Relaxed structures from a DFT study of a free-standing (0001) film of 8 cation layers cut from layered hexagonal (P63/mmc) AlN; indexed on a 3.3 × 3.3 × 4.1 Å cell, bare

They can include metastable forms, forms that only their symmetry keeps from distorting, and reference structures, such as a clean host or a free molecule. Many lattices were held, and may come from another functional. Learned potentials proposed many of the starting structures, and made any amorphous part.

A film (8 Al and 8 N atoms), relaxed in r2SCAN+rVV10:
16
Lattice="3.2885 0 0 1.6442 2.8479 0 0 0 28.5" pbc="T T F"
N 3.253 1.907 6.989
Al 1.608 0.958 7.08
N 1.608 0.958 9.099
Al 3.252 1.907 9.082
Al 1.608 0.958 11.157
N 3.252 1.907 11.154
N 1.608 0.958 13.219
Al 3.252 1.907 13.218
Al 1.609 0.958 15.282
N 3.253 1.908 15.281
N 1.609 0.959 17.346
Al 3.253 1.908 17.343
Al 1.61 0.959 19.418
N 3.254 1.908 19.401
Al 3.254 1.908 21.42
N 1.61 0.959 21.511
